Relaxed surfaces of Ti3C2Pt2 (R-3m)

Miller indices refer to the conventional cell with roughly a = 3.1 Å, c = 32.3 Å. A slab's termination, or an adsorbate's site, needn't be the most stable one. Unless it was free, the lattice is the bulk crystal's, which may come from another functional.

A (0001) slab with F added as an adsorbate (C8FPt8Ti12), relaxed in r2SCAN with the first 16 atoms held:
29
Lattice="6.009 0 0 -3.0045 5.2039 0 0 0 23.668" pbc="T T F"
Pt 0 0 6.156
Pt 3.004 0 6.156
Pt -1.502 2.602 6.156
Pt 1.502 2.602 6.156
Ti 0 1.735 8.165
Ti 3.004 1.735 8.165
Ti -1.502 4.337 8.165
Ti 1.502 4.337 8.165
C 1.502 0.867 9.285
C 4.507 0.867 9.285
C 0 3.469 9.285
C 3.004 3.469 9.285
Ti 0 0 10.584
Ti 3.004 0 10.584
Ti -1.502 2.602 10.584
Ti 1.502 2.602 10.584
C 0 1.737 11.873
C 3.004 1.735 11.873
C -1.5 4.335 11.873
C 1.5 4.335 11.873
Ti 1.484 0.857 13.02
Ti 4.525 0.857 13.02
Ti 0 3.469 13.007
Ti 3.004 3.491 13.02
Pt 0 0 15.004
Pt -1.501 2.602 15.008
Pt 1.501 2.602 15.008
Pt 0 5.203 15.008
F 0 0 17.012

A (0001) slab with F added as an adsorbate (C8FPt8Ti12), relaxed in r2SCAN with the first 16 atoms held:
29
Lattice="6.009 0 0 -3.0045 5.2039 0 0 0 23.668" pbc="T T F"
Pt 0 0 6.156
Pt 3.004 0 6.156
Pt -1.502 2.602 6.156
Pt 1.502 2.602 6.156
Ti 0 1.735 8.165
Ti 3.004 1.735 8.165
Ti -1.502 4.337 8.165
Ti 1.502 4.337 8.165
C 1.502 0.867 9.285
C 4.507 0.867 9.285
C 0 3.469 9.285
C 3.004 3.469 9.285
Ti 0 0 10.584
Ti 3.004 0 10.584
Ti -1.502 2.602 10.584
Ti 1.502 2.602 10.584
C 0 1.735 11.869
C 3.004 1.736 11.875
C -1.504 4.336 11.875
C 1.504 4.336 11.875
Ti 1.504 0.866 12.998
Ti 4.505 0.866 12.998
Ti 0 3.472 12.998
Ti 3.004 3.469 13.075
Pt 3.004 0 14.988
Pt 0 0.073 15.002
Pt -1.439 2.565 15.002
Pt 1.439 2.565 15.002
F 0 1.735 16.753
